Relaxed structures: amorphous SiO2/HfO2 with an oxide layer of 75% Pr and 25% Be

Each slab has the added oxide between SiO2 below and HfO2 above. Learned potentials melted, quenched and relaxed it. DFT then relaxed only its middle, for up to 12 steps.

A slab (Be2Hf24O107Pr6Si24), relaxed in r2SCAN:
163
Lattice="10.5 0 0 0 10.5 0 0 0 29" pbc="T T F"
O 3.771 7.743 5.406
O 9.585 5.311 5.509
O 9.465 2.635 5.632
O 9.933 0.17 5.684
O 1.26 6.575 5.683
O 5.697 9.625 5.686
O 1.648 9.165 5.784
O 7.476 1.032 6.047
Si 2.315 7.725 6.102
O 9.752 8.157 6.062
Si 10.224 6.617 6.247
O 6.062 6.858 6.177
Si 5.131 8.196 6.193
Si 9.016 1.282 6.4
O 4.958 1.707 6.383
Si 9.757 3.975 6.438
Si 0.182 9.459 6.4
Si 6.038 0.501 6.509
O 5.662 4.224 6.751
O 0.708 3.971 7.155
Si 4.71 3.021 7.321
O 3.136 3.356 7.349
Si 5.891 5.716 7.351
O 8.655 4.036 7.626
O 2.402 7.455 7.712
O 9.818 6.382 7.819
O 4.741 8.423 7.764
O 9.345 1.273 8.021
O 0.458 9.829 7.976
O 6.136 0.165 8.069
Si 1.774 3.389 8.22
O 4.539 5.926 8.243
O 7.151 5.95 8.34
Si 8.667 5.42 8.46
Si 3.788 7.325 8.519
O 1.317 1.88 8.651
Si 0.189 0.711 8.809
O 5.104 2.772 8.866
Si 6.766 0.46 9.504
O 2.003 4.2 9.606
O 7.25 2.018 9.708
O 8.998 5.144 10.042
O 8.005 9.996 9.994
O 3.456 7.494 10.073
Si 6.064 3.067 10.152
O 0.173 0.423 10.398
O 5.479 0.171 10.481
O 6.187 4.628 10.453
O 2.566 9.913 10.642
O 0.075 3.211 11.022
Si 1.692 3.469 11.034
O 2.381 1.964 11.055
Si 1.566 0.528 11.248
Si 3.021 8.482 11.28
Si 9.493 4.362 11.393
Si 8.256 10.019 11.627
O 5.895 2.532 11.774
O 8.324 1.087 12.024
Si 5.404 10.011 11.956
O 4.413 8.726 12.087
O 8.167 3.673 12.164
O 6.872 9.405 12.238
O 2.291 4.147 12.347
Hf 6.557 5.534 12.271
O 1.92 8.009 12.316
O 9.347 9.114 12.407
O 10.086 5.284 12.526
Si 7.338 2.244 12.578
O 1.421 0.535 12.837
O 7.836 6.947 12.797
O 4.917 6.139 13.063
O 4.969 0.433 13.183
Pr 3.294 2 13.472
Pr 1.456 6.143 13.478
Si 8.716 8.059 13.585
O 6.63 4.727 14.091
O 7.231 2.087 14.151
O 10.076 7.565 14.348
Be 5.524 5.766 14.447
Pr 1.041 9.553 14.627
O 7.832 8.923 14.672
O 3.065 0.25 15.003
Pr 4.816 9.021 15.022
Pr 8.457 3.802 15.105
O 9.643 0.395 15.411
O 2.266 2.957 15.371
O 2.676 5.445 15.399
O 2.796 7.992 15.352
Be 8.38 10.023 15.545
O 5.696 6.636 15.635
O 0.131 4.808 15.685
Si 1.668 4.307 16.005
O 8.03 5.101 17.031
Hf 2.955 6.763 16.991
Pr 2.888 1.213 17.058
O 1.003 10.15 17.089
O 7.892 10.27 17.071
O 4.952 10.409 17.059
O 8.124 2.389 17.184
O 4.962 2.568 17.239
O 0.709 2.366 17.287
O 0.976 7.426 17.279
O 4.635 7.932 17.335
Hf 9.847 0.886 17.372
O 8.104 7.59 17.359
Hf 9.736 6.398 17.496
O 1.854 4.773 17.594
Hf 6.259 6.415 17.553
Hf 6.411 1.138 17.68
O 4.381 5.416 17.783
Hf 4.729 3.758 18.808
Hf 8.125 3.752 18.769
O 9.881 4.889 18.818
Hf 1.141 8.937 18.772
Hf 8.053 8.977 18.845
Hf 0.939 3.514 18.891
Hf 4.586 9.167 18.878
O 9.783 10.092 18.945
O 2.846 10.165 18.939
O 6.47 4.9 19.001
O 2.866 2.74 19.225
O 2.798 7.613 19.189
O 6.39 10.25 19.176
O 9.734 2.35 19.326
O 6.426 2.404 19.306
O 9.815 7.572 19.259
O 6.328 7.672 19.273
O 1.083 3.555 20.944
O 4.589 3.554 20.938
O 8.088 3.555 20.941
O 1.088 8.806 20.954
O 4.59 8.806 20.954
O 8.092 8.809 20.956
O 1.088 1.028 21.142
O 4.588 1.027 21.141
O 8.088 1.028 21.149
O 1.09 6.28 21.142
O 4.59 6.28 21.137
O 8.089 6.282 21.143
Hf 2.838 2.144 21.424
Hf 6.338 2.143 21.426
Hf 9.837 2.146 21.43
Hf 2.84 7.397 21.435
Hf 6.339 7.398 21.434
Hf 9.84 7.398 21.436
Hf 1.088 4.808 22.528
Hf 4.588 4.807 22.523
Hf 8.087 4.807 22.526
Hf 1.088 10.062 22.537
Hf 4.588 10.061 22.538
Hf 8.088 10.059 22.541
O 2.839 3.515 22.894
O 6.337 3.513 22.895
O 9.835 3.515 22.901
O 2.838 8.768 22.908
O 6.34 8.765 22.91
O 9.841 8.767 22.912
O 2.838 0.711 22.959
O 6.335 0.708 22.962
O 9.839 0.71 22.963
O 2.84 5.956 22.956
O 6.336 5.954 22.956
O 9.838 5.955 22.956

A slab (Be2Hf24O107Pr6Si24), relaxed in r2SCAN:
163
Lattice="10.5 0 0 0 10.5 0 0 0 29" pbc="T T F"
O 0.125 0.099 5.194
O 0.422 7.996 5.251
O 2.744 9.601 5.401
O 8.546 9.056 5.497
O 8.246 1.367 5.618
Si 1.164 9.407 5.66
O 7.656 3.997 5.803
O 8.871 6.288 5.761
Si 9.131 0.048 5.901
Si 9.46 7.758 5.981
O 6.388 6.367 6.338
O 4.395 0.877 6.351
O 4.925 8.612 6.416
Si 7.702 5.45 6.537
Si 7.792 2.586 6.608
Si 3.871 9.848 6.586
O 3.899 6.18 7.058
Si 5.206 7.167 7.099
O 3.931 3.467 7.162
O 6.352 2.299 7.262
O 1.158 9.436 7.271
Si 4.771 2.083 7.394
O 9.299 10.493 7.53
O 9.624 7.905 7.617
O 8.867 2.793 7.819
Si 3.706 4.853 7.994
O 7.91 5.144 8.143
Si 10.282 9.322 8.078
O 3.472 9.816 8.173
O 2.251 5.004 8.693
O 5.641 7.363 8.664
O 4.45 1.598 8.907
Si 8.786 3.986 8.93
O 4.967 4.895 9.074
O 10.261 4.443 9.346
Si 3.529 0.369 9.415
O 10.22 9.43 9.682
Si 5.592 6.212 9.809
O 2.088 0.848 9.908
Si 1.164 5.058 9.882
O 8.024 3.308 10.2
O 7.065 6.262 10.538
O 0.936 6.471 10.578
O 4.367 10.287 10.683
O 8.87 0.819 10.993
O 1.751 4.008 11.034
O 4.565 6.455 11.027
Si 9.399 9.755 11.044
O 8.256 8.612 11.284
Si 8.251 2.291 11.436
Pr 1.228 1.488 11.814
Si 7.488 7.244 11.757
O 0.01 9.673 12.217
O 6.881 2.142 12.262
O 9.503 2.971 12.275
O 3.634 8.505 12.346
Si 4.115 10.069 12.253
Si 4.451 7.097 12.517
Si 2.202 4.457 12.575
Pr 0.764 7.402 12.587
O 6.142 7.636 12.598
O 2.882 5.923 12.722
O 8.56 6.466 12.754
O 2.901 0.398 12.913
O 5.497 10.436 13.075
O 2.764 3.109 13.177
O 0.698 4.771 13.262
Si 6.363 1.305 13.595
Si 10.108 3.6 13.692
O 6.605 5.302 14.248
O 4.413 7.045 14.205
O 7.669 0.691 14.3
Si 8.109 5.769 14.265
O 0.213 2.295 14.398
O 5.358 2.138 14.549
O 9.018 4.422 14.526
O 1.874 8.232 14.545
Pr 3.209 1.494 15.103
Pr 6.438 8.735 15.12
O 8.647 6.988 15.227
Si 3.366 7.933 15.168
O 4.148 9.307 15.48
Pr 4.706 5.032 15.695
Be 1.046 8.691 15.788
Pr 9.425 0.917 15.943
O 2.671 3.393 16.165
O 1.02 10.167 16.178
O 3.104 6.799 16.293
O 6.108 6.823 16.355
Be 9.407 7.364 16.546
O 7.732 9.947 16.614
O 0.42 7.638 16.699
O 3.085 1.369 17.833
O 0.501 1.678 17.829
O 8.594 7.753 17.801
O 5.695 4.744 17.878
O 0.572 4.984 17.866
O 5.777 1.605 17.991
O 8.347 1.712 17.961
Hf 1.824 3.342 18.013
O 3.104 5.034 18.049
Hf 1.85 6.659 18.039
O 8.206 4.919 18.1
O 2.743 8.614 18.129
Hf 6.841 6.64 18.15
O 5.893 8.626 18.159
Hf 1.741 10.398 18.162
Hf 6.86 10.41 18.341
Hf 6.947 3.248 18.514
O 0.094 10.102 19.289
Hf 4.294 1.52 19.527
Hf 9.69 1.61 19.505
Hf 9.685 5.056 19.467
O 0.274 6.906 19.487
Hf 4.307 8.526 19.512
Hf 4.347 4.98 19.582
O 5.427 6.703 19.637
Hf 9.442 8.373 19.558
O 0.231 3.308 19.718
O 5.348 10.322 19.828
O 2.93 3.201 19.855
O 5.504 3.25 19.934
O 2.937 6.744 19.933
O 8.152 10.196 19.894
O 8.235 3.19 20.046
O 8.182 6.752 20.046
O 2.838 10.381 19.98
O 4.067 1.5 21.631
O 9.319 1.502 21.643
O 4.067 5.007 21.636
O 9.318 5.004 21.644
O 4.066 8.5 21.633
O 9.319 8.498 21.643
O 1.54 1.5 21.829
O 6.792 1.501 21.833
O 1.537 5.004 21.823
O 6.792 5.002 21.833
O 1.537 8.498 21.829
O 6.791 8.502 21.836
Hf 2.656 3.253 22.111
Hf 7.909 3.251 22.124
Hf 2.657 6.752 22.116
Hf 7.909 6.753 22.127
Hf 2.655 10.249 22.113
Hf 7.907 10.252 22.125
Hf 0.074 1.5 23.224
Hf 5.317 1.5 23.218
Hf 0.075 5.001 23.225
Hf 5.321 5.002 23.221
Hf 0.072 8.499 23.227
Hf 5.316 8.501 23.222
O 1.222 3.254 23.64
O 4.024 3.252 23.585
O 6.465 3.251 23.645
O 9.279 3.251 23.598
O 1.221 6.746 23.647
O 6.465 6.75 23.649
O 4.023 6.76 23.594
O 9.276 6.757 23.604
O 1.222 10.248 23.646
O 4.024 10.253 23.586
O 6.466 10.252 23.649
O 9.28 10.253 23.596

A slab (Be2Hf24O107Pr6Si24), relaxed in r2SCAN:
163
Lattice="10.5 0 0 0 10.5 0 0 0 29" pbc="T T F"
O 7.008 1.477 5.259
O 7.602 4.289 5.292
O 7.91 9.407 5.345
O 3.692 1.853 5.46
O 8.846 6.849 5.518
O 3.615 4.779 5.56
O 2.352 7.379 5.635
O 5.194 10.15 5.663
O 0.074 8.82 5.868
Si 6.789 10.482 5.904
Si 7.038 2.917 6.029
O 2.514 9.981 5.961
Si 9.007 8.393 6.07
Si 3.836 0.393 6.213
Si 3.943 3.288 6.214
Si 7.943 5.652 6.165
Si 2.973 6.073 6.382
Si 1.629 8.667 6.356
O 6.534 6.389 6.477
O 5.534 3.272 6.57
O 1.665 5.462 7.134
O 8.116 2.613 7.195
O 2.869 3.189 7.444
O 4.109 6.675 7.388
O 8.678 5.124 7.529
O 6.96 10.434 7.524
O 0.127 3.354 7.747
O 8.649 8.45 7.669
O 3.984 0.674 7.819
Si 5.672 6.67 7.808
Si 1.584 4.051 7.912
Si 9.042 3.619 8.043
O 1.655 8.47 7.982
Si 7.398 9.168 8.445
O 6.181 8.06 8.504
O 5.913 5.393 8.776
Si 3.592 0.405 9.389
O 1.901 4.523 9.472
Si 1.579 8.632 9.549
O 8.857 3.495 9.675
O 2.281 10.027 9.799
O 8.04 9.55 9.881
O 4.792 9.938 9.967
O 2.359 7.296 10.089
O 0.081 8.746 10.137
O 3.304 1.742 10.172
Si 5.714 5.167 10.361
Si 1.851 5.806 10.46
O 4.946 3.847 10.709
O 0.298 6.03 10.762
Si 9.167 8.928 10.875
O 7.203 5.079 10.982
Si 8.289 3.924 11.135
O 4.998 6.449 11.099
O 8.708 7.427 11.433
O 5.92 0.999 11.542
Si 5.314 9.988 11.484
O 2.719 5.365 11.793
O 7.818 2.668 12.025
Pr 3.451 2.896 12.001
Si 9.78 6.304 11.963
O 6.354 8.892 11.966
O 9.278 4.723 12.198
O 9.303 9.769 12.249
Si 4.08 6.127 12.393
O 4.066 10.021 12.601
Si 6.684 1.752 12.721
O 3.594 7.447 13.164
O 0.861 0.803 13.314
O 4.796 5.091 13.395
O 10.276 6.73 13.408
Be 10.155 10.397 13.379
O 5.487 2.535 13.535
O 1.471 3.403 13.643
O 7.317 0.707 13.79
Pr 7.606 8.658 13.762
Si 3.996 8.874 13.799
Si 1.163 1.988 14.357
O 5.402 8.976 14.594
Hf 6.145 4.28 14.719
Pr 10.023 4.775 14.673
O 7.777 5.939 14.881
O 2.912 9.384 14.885
O 9.553 10.087 14.851
O 7.88 3.192 14.977
O 10.277 2.289 15.256
Pr 4.651 0.772 15.518
Hf 8.388 1.225 15.512
O 2.261 1.618 15.521
O 5.456 2.999 16.101
O 5.58 5.653 16.144
O 0.571 6.595 16.13
Pr 1.113 8.884 16.19
O 6.882 0.026 16.387
Hf 7.475 6.288 16.807
O 8.823 7.681 17.392
O 6.2 7.894 17.39
O 9.077 1.22 17.48
Pr 0.735 2.071 17.481
O 8.964 4.934 17.493
O 3.096 7.762 17.521
Be 6.771 9.388 17.454
O 4.496 1.361 17.808
Hf 4.662 6.571 17.776
O 1.108 4.353 17.852
O 3.831 4.653 17.907
Hf 0.19 6.12 17.982
O 1.901 0.05 18.079
Hf 5.301 3.236 18.068
O 6.522 5.217 18.48
O 0.519 8.187 18.577
O 7.426 9.702 18.851
O 7.018 2.669 19.008
Hf 3.198 0.971 19.288
Hf 8.271 1.041 19.286
Hf 8.2 4.395 19.346
Hf 8.978 8.354 19.265
Hf 2.52 4.356 19.397
Hf 2.503 8.075 19.413
O 1.818 2.486 19.476
O 1.606 6.188 19.572
O 4.175 6.654 19.737
O 9.435 2.825 19.782
O 4.261 2.937 19.847
O 9.26 6.287 19.756
O 3.878 9.681 19.86
O 9.687 10.105 19.891
O 3.002 1.115 21.471
O 8.252 1.098 21.471
O 3.003 4.609 21.465
O 8.252 4.599 21.465
O 3.002 8.117 21.468
O 8.252 8.101 21.469
O 0.281 1.108 21.667
O 5.532 1.106 21.664
O 0.281 4.606 21.666
O 5.531 4.606 21.66
O 0.279 8.111 21.668
O 5.531 8.109 21.663
Hf 4.416 2.857 21.95
Hf 4.42 6.358 21.946
Hf 9.667 2.855 21.952
Hf 9.669 6.355 21.951
Hf 4.415 9.858 21.953
Hf 9.665 9.858 21.955
Hf 1.752 1.111 23.058
Hf 7.001 1.101 23.055
Hf 1.757 4.609 23.053
Hf 7.004 4.601 23.05
Hf 1.754 8.111 23.055
Hf 7.002 8.102 23.053
O 8.296 2.85 23.423
O 3.05 2.864 23.426
O 8.301 6.346 23.424
O 3.053 6.361 23.419
O 8.296 9.847 23.429
O 3.047 9.862 23.428
O 0.607 2.86 23.483
O 5.855 2.854 23.478
O 0.612 6.36 23.478
O 5.859 6.355 23.474
O 0.605 9.863 23.484
O 5.854 9.854 23.481

A slab (Be2Hf24O107Pr6Si24), relaxed in r2SCAN:
163
Lattice="10.5 0 0 0 10.5 0 0 0 29" pbc="T T F"
O 0.666 5.363 5.204
O 9.705 2.914 5.286
O 4.953 0.424 5.644
O 2.442 7.147 5.573
O 10.183 0.298 5.713
O 7.594 1.298 5.724
O 0.193 8.203 5.81
O 2.316 9.972 5.81
Si 10.303 4.247 6.019
Si 0.956 6.766 6.027
Si 9.18 1.547 6.062
O 4.221 5.457 6.052
O 5.508 2.968 6.179
Si 6.073 1.426 6.326
O 6.653 5.391 6.317
O 4.506 8.368 6.272
Si 0.749 9.684 6.276
Si 3.874 9.891 6.347
O 9.153 5.271 6.478
Si 3.725 6.947 6.509
Si 5.353 4.503 6.696
O 0.578 3.699 7.34
Si 7.882 5.614 7.323
O 0.909 6.389 7.626
O 9.308 1.839 7.661
O 6.154 0.969 7.892
O 0.769 9.697 7.909
O 3.804 10.355 7.911
O 7.91 7.113 7.973
O 3.369 6.848 8.106
O 5.13 4.514 8.318
Si 10.492 2.656 8.436
O 7.689 4.542 8.544
O 1.204 1.643 8.814
Si 2.011 6.292 8.812
Si 4.909 0.551 8.861
Si 0.888 0.037 9.29
Si 6.282 4.794 9.415
Si 7.839 7.111 9.632
O 4.358 1.874 9.672
O 10.116 3.495 9.736
O 6.421 6.335 9.942
O 1.319 7.313 9.913
O 2.252 5.158 10
O 5.402 10.024 10.042
O 9.988 10.303 10.049
O 9.003 6.071 10.118
O 8.108 8.516 10.34
O 2.008 10.149 10.4
O 6.043 3.753 10.564
Si 9.402 4.625 10.682
Si 5.035 2.589 11.022
Si 1.365 6.181 11.067
Si 9.225 9.397 11.195
O 8.419 3.743 11.548
O 0.24 5.105 11.508
Si 5.385 10.416 11.646
O 5.949 1.442 11.717
Pr 1.71 3.105 11.784
O 10.206 8.224 11.875
O 3.947 3.239 12
Si 2.291 10.324 12.015
O 3.855 0.043 12.129
O 8.75 10.369 12.323
O 1.85 6.721 12.475
O 1.49 1.054 12.648
O 6.089 9.453 12.693
Si 0.809 7.947 13.027
O 1.933 9.114 13.035
Si 7.949 4.02 13.129
O 6.759 5.079 13.206
O 9.286 4.774 13.668
O 7.618 2.675 13.941
O 1.177 3.51 13.903
Si 6.013 8.984 14.299
Pr 8.321 0.515 14.453
Be 0.064 4.398 14.473
O 0.394 7.574 14.495
O 4.816 7.975 14.525
Pr 5.119 4.145 14.603
O 7.551 8.548 14.563
O 4.129 2.089 15.089
Pr 8.501 6.5 15.106
Pr 1.841 1.617 15.23
O 6.01 10.388 15.248
Pr 2.766 7.734 15.491
O 10.348 0.248 15.586
Be 4.639 0.725 15.683
O 3.521 5.46 15.736
O 10.373 4.997 15.833
O 3.324 10.206 15.803
O 6.644 5.301 15.933
O 8.352 0.891 17.308
O 5.011 0.944 17.401
O 1.573 3.467 17.408
O 1.615 8.799 17.427
O 1.585 0.855 17.538
O 5.067 3.815 17.549
O 8.65 6.176 17.479
O 8.522 8.897 17.457
Hf 10.202 10.262 17.541
O 8.569 3.617 17.62
Hf 3.172 4.796 17.58
O 1.546 6.115 17.613
O 5.031 8.866 17.562
Hf 6.965 4.846 17.792
Hf 10.334 4.92 17.797
Hf 6.729 10.204 17.779
Hf 3.28 10.189 17.866
O 3.719 6.346 18.733
Hf 8.489 2.211 19.035
Hf 5.008 2.349 19.027
O 6.709 6.452 19.014
Hf 1.463 7.567 19.042
Hf 8.584 7.579 19.003
O 10.203 1.117 19.1
Hf 1.526 2.256 19.073
Hf 5.095 7.659 19.137
O 6.721 1.111 19.244
O 3.329 1.141 19.322
O 10.265 6.406 19.33
O 10.338 8.914 19.396
O 6.77 3.619 19.53
O 10.374 3.626 19.504
O 3.242 3.656 19.475
O 3.243 8.855 19.526
O 6.851 8.975 19.489
O 1.539 2.513 21.18
O 5.042 2.51 21.176
O 8.541 2.514 21.175
O 1.548 7.763 21.162
O 5.042 7.762 21.173
O 8.541 7.764 21.166
O 1.547 5.038 21.365
O 5.045 5.038 21.366
O 8.545 5.042 21.363
O 1.545 10.293 21.359
O 5.046 10.289 21.372
O 8.543 10.292 21.366
Hf 10.294 9.179 21.645
Hf 3.295 3.923 21.659
Hf 6.795 3.924 21.655
Hf 10.294 3.926 21.66
Hf 3.294 9.175 21.651
Hf 6.795 9.176 21.657
Hf 1.548 6.515 22.749
Hf 1.544 1.258 22.76
Hf 5.045 1.261 22.761
Hf 8.545 1.263 22.759
Hf 5.046 6.509 22.756
Hf 8.546 6.514 22.751
O 3.294 2.555 23.135
O 6.792 2.555 23.13
O 10.288 2.559 23.137
O 3.289 7.807 23.126
O 6.798 7.804 23.128
O 10.296 7.809 23.116
O 3.291 0.112 23.18
O 6.797 0.113 23.187
O 10.297 0.115 23.177
O 3.297 5.364 23.181
O 6.796 5.363 23.179
O 10.296 5.369 23.179

A slab (Be2Hf24O107Pr6Si24), relaxed in r2SCAN:
163
Lattice="10.5 0 0 0 10.5 0 0 0 29" pbc="T T F"
O 6.724 8.22 5.147
O 9.567 7.525 5.169
O 1.742 6.793 5.624
O 4.538 7.1 5.668
Si 8.147 7.855 5.937
Si 0.199 6.823 6.147
Si 5.357 8.448 6.086
O 7.968 3.675 6.317
O 10.166 5.298 6.396
Si 3.17 6.574 6.397
O 4.016 9.436 6.428
O 6.979 1.038 6.609
O 5.403 3.307 6.597
O 3.407 5.007 6.648
O 8.493 9.266 6.719
O 7.877 6.436 6.781
Si 6.842 2.643 6.945
Si 8.683 5.002 7.003
O 6.141 8.973 7.443
Si 7.304 10.127 7.43
O 0.11 7.643 7.549
Si 4.506 4.257 7.564
O 3.148 7.397 7.801
Si 3.329 9.028 7.876
O 1.824 9.548 8.126
O 5.345 5.358 8.477
O 6.963 2.756 8.555
O 3.683 3.305 8.575
O 8.854 4.557 8.576
Si 0.592 8.653 8.713
O 7.638 0.006 8.957
O 9.391 1.949 9.202
O 4.172 9.455 9.192
O 10.077 9.801 9.196
Si 8.352 3.165 9.29
Si 9.04 0.416 9.713
O 0.944 7.711 9.998
Si 5.442 5.582 10.12
Si 3.678 3.058 10.162
O 5.192 7.191 10.159
O 4.284 1.567 10.395
Si 3.818 10.467 10.489
O 4.495 4.373 10.752
O 8.02 3.193 10.866
O 2.26 3.133 10.956
O 2.323 10.406 11.006
O 0.734 5.304 11.163
O 6.728 5.471 11.153
O 9.099 0.467 11.29
Si 0.591 6.901 11.339
Si 5.446 8.223 11.398
O 4.97 9.777 11.455
O 7.036 8.398 11.722
O 9.561 7.241 11.776
Si 1.229 3.952 11.919
O 10.437 2.955 12.106
Si 8.803 2.934 12.248
O 1.651 7.373 12.507
O 4.483 7.46 12.487
Pr 0.57 0.003 12.554
Si 8.322 7.884 12.626
Si 7.005 5.279 12.761
O 8.354 4.364 13.021
O 1.919 4.282 13.337
Si 3.086 7.752 13.253
O 8.344 1.886 13.363
O 7.495 6.699 13.455
O 8.878 9.131 13.453
O 2.865 9.337 13.535
O 5.721 4.772 13.594
Pr 6.964 0.019 14.079
Pr 3.918 3.314 14.133
O 4.426 1.013 14.196
O 1.155 0.891 14.462
O 3.23 6.913 14.606
Si 3.888 10.047 14.652
O 5.185 9.078 14.77
O 9.901 7.238 15.277
Pr 8.51 3.261 15.379
Pr 1.258 5.867 15.379
Pr 5.425 6.486 15.597
Be 1.363 0.011 15.662
O 6.838 1.614 15.737
O 7.796 9.147 15.937
O 3.654 4.563 15.974
Si 9.342 8.52 16.032
O 2.965 10.048 16.003
O 0.005 4.155 16.107
O 7.028 4.808 16.16
O 0.056 9.657 16.162
Be 5.823 1.728 16.82
O 5.437 0.468 17.714
O 5.343 2.982 17.654
O 9.163 8.195 17.686
O 5.254 8.381 17.672
O 8.695 3.041 17.79
O 1.755 5.686 17.765
O 1.848 3.167 17.927
O 5.276 5.683 17.903
O 1.837 8.385 17.908
O 8.822 0.239 18.046
O 1.755 0.423 17.991
Hf 7.091 9.588 17.992
Hf 0.03 4.25 18.135
Hf 3.525 4.311 18.062
O 8.835 5.54 18.061
Hf 3.498 9.571 18.099
Hf 7.066 4.413 18.17
Hf 0.163 9.617 18.346
Hf 8.751 1.712 19.421
Hf 1.825 1.798 19.439
Hf 8.903 6.95 19.435
Hf 1.835 6.959 19.407
Hf 5.316 7.045 19.4
O 7.154 8.124 19.369
Hf 5.322 1.72 19.458
O 10.498 2.824 19.6
O 3.65 2.879 19.608
O 7.007 2.879 19.647
O 3.603 8.136 19.622
O 3.635 0.315 19.782
O 6.981 0.294 19.82
O 3.521 5.586 19.786
O 0.09 8.127 19.756
O 0.072 0.375 19.939
O 0.145 5.582 19.854
O 7.014 5.647 19.87
O 1.812 1.48 21.539
O 5.324 1.481 21.537
O 8.817 1.487 21.537
O 1.82 6.729 21.532
O 5.315 6.732 21.534
O 8.816 6.734 21.531
O 1.818 4.2 21.728
O 5.317 4.202 21.724
O 8.817 4.207 21.732
O 1.815 9.452 21.729
O 5.316 9.454 21.733
O 8.816 9.457 21.728
Hf 0.066 0.072 22.02
Hf 3.566 0.066 22.02
Hf 7.066 0.072 22.021
Hf 0.068 5.319 22.014
Hf 3.567 5.318 22.015
Hf 7.066 5.321 22.014
Hf 1.816 2.733 23.122
Hf 5.317 2.735 23.119
Hf 8.816 2.734 23.123
Hf 1.815 7.98 23.117
Hf 5.315 7.981 23.12
Hf 8.815 7.984 23.116
O 0.064 1.439 23.497
O 3.568 1.438 23.489
O 7.07 1.44 23.497
O 0.068 3.882 23.546
O 3.567 3.88 23.545
O 7.064 3.883 23.543
O 0.068 6.688 23.486
O 3.567 6.685 23.49
O 7.065 6.689 23.489
O 0.064 9.129 23.545
O 3.563 9.128 23.548
O 7.066 9.13 23.546

A slab (Be2Hf24O107Pr6Si24), relaxed in r2SCAN:
163
Lattice="10.5 0 0 0 10.5 0 0 0 29" pbc="T T F"
O 8.241 4.316 5.185
O 5.349 4.508 5.317
O 0.232 5.026 5.304
O 10.277 2.437 5.706
O 2.716 5.594 5.718
O 0.695 7.567 5.774
Si 9.689 3.949 5.89
Si 6.854 4.629 5.999
O 0.072 10.287 5.953
O 8.18 1.117 6.146
Si 1.188 6.043 6.122
O 2.595 9.152 6.133
Si 3.985 4.705 6.243
O 5.634 1.477 6.366
Si 0.996 9.025 6.441
Si 9.772 1.103 6.505
O 3.477 3.138 6.481
O 6.851 6.189 6.509
O 5.046 8.304 6.946
Si 7.044 1.832 7.061
Si 4.295 1.884 7.178
O 6.988 3.467 7.151
Si 3.743 9.258 7.282
Si 5.669 6.847 7.449
O 3.729 0.395 7.496
O 9.613 4.097 7.517
O 4.532 5.652 7.493
O 0.929 5.877 7.732
O 0.747 9.041 8.052
O 9.845 1.242 8.156
O 7.288 1.22 8.557
O 4.702 2.615 8.563
Si 10.188 5.199 8.556
O 3.22 8.6 8.675
O 8.946 6.193 8.84
O 6.398 7.083 8.874
Si 8.701 1.134 9.315
Si 1.761 8.872 9.337
Si 7.38 6.036 9.64
Si 4.954 3.672 9.742
O 6.295 4.696 9.708
O 0.562 4.587 9.827
O 3.411 4.294 9.978
O 8.856 10.182 10.016
O 1.986 10.284 10.115
O 1.296 7.727 10.328
O 1.597 2.275 10.42
Si 1.884 3.858 10.472
O 8.68 2.212 10.565
O 5.243 2.59 10.897
Si 1.604 0.862 11.23
O 7.687 6.47 11.168
Si 9.274 10.087 11.57
O 0.172 0.346 11.833
O 9.365 8.551 11.969
O 1.917 4.282 12.06
Si 8.421 2.12 12.197
Pr 1.29 7.081 12.421
Si 8.476 7.225 12.44
O 8.201 0.454 12.478
Si 5.417 2.333 12.457
O 2.508 1.012 12.561
O 3.487 8.899 12.658
O 6.981 2.748 12.771
O 5.143 0.811 12.88
Be 3.705 0.044 12.967
O 9.68 6.32 12.973
O 9.498 2.755 13.14
O 4.481 3.543 13.099
Si 3.01 4.251 13.289
O 7.285 7.786 13.385
O 3.247 5.841 13.475
Pr 5.698 6.04 14.163
Si 3.409 8.68 14.274
Pr 6.464 9.891 14.533
O 2.003 7.97 14.646
O 2.353 3.672 14.653
O 3.575 10.255 14.655
O 4.741 7.994 14.954
Pr 1.764 1.296 15.088
O 7.763 5.561 15.104
Pr 8.409 3.077 15.208
O 6.612 1.465 15.548
O 4.609 4.806 15.736
O 10.088 1.617 15.802
Pr 2.079 5.897 15.831
O 9.53 7.828 15.805
O 10.177 5.124 15.865
Si 8.998 6.297 15.87
Be 3.619 3.542 16.003
O 3.724 2.015 16.115
O 6.184 9.739 16.881
Hf 5.28 1.224 17.114
O 0.996 10.274 17.293
O 3.023 4.111 17.373
O 8.626 6.242 17.497
O 6.024 6.703 17.527
O 3.447 6.858 17.521
O 8.68 3.194 17.627
O 3.819 10.184 17.622
O 8.922 10.187 17.604
O 0.749 3.174 17.665
O 5.793 3.204 17.658
O 0.75 6.662 17.672
Hf 10.257 8.608 17.701
Hf 10.124 1.431 17.852
Hf 4.88 5.027 17.872
Hf 4.896 8.421 17.862
Hf 10.162 4.83 18.089
O 6.389 1.184 18.904
Hf 2.383 10.32 19.047
Hf 7.318 3.095 19.115
Hf 2.272 3.203 19.109
Hf 7.445 6.647 19.107
Hf 7.603 10.114 19.106
Hf 2.209 6.771 19.182
O 1.18 8.585 19.207
O 1.099 1.394 19.299
O 6.373 8.491 19.286
O 6.379 4.938 19.354
O 8.962 8.319 19.387
O 3.606 1.598 19.488
O 1.138 4.96 19.478
O 8.836 1.443 19.561
O 8.871 4.946 19.625
O 3.695 5.027 19.579
O 3.689 8.427 19.567
O 2.512 3.216 21.216
O 7.761 3.209 21.217
O 2.511 6.711 21.216
O 7.76 6.713 21.216
O 2.51 10.209 21.215
O 7.76 10.212 21.217
O 5.04 3.211 21.414
O 10.291 3.21 21.412
O 5.039 6.712 21.412
O 10.289 6.706 21.413
O 5.04 10.211 21.413
O 10.287 10.209 21.413
Hf 3.928 1.46 21.697
Hf 9.176 1.461 21.699
Hf 3.926 4.961 21.699
Hf 9.176 4.958 21.7
Hf 3.926 8.462 21.698
Hf 9.175 8.458 21.698
Hf 1.264 3.21 22.803
Hf 6.513 3.21 22.803
Hf 1.263 6.707 22.803
Hf 6.512 6.711 22.802
Hf 1.262 10.208 22.8
Hf 6.514 10.21 22.804
O 0.118 1.46 23.226
O 2.56 1.462 23.168
O 5.368 1.46 23.228
O 7.81 1.464 23.174
O 0.117 4.958 23.229
O 2.559 4.963 23.175
O 5.366 4.962 23.227
O 7.807 4.961 23.171
O 0.119 8.458 23.223
O 2.56 8.46 23.173
O 5.369 8.463 23.226
O 7.811 8.461 23.175
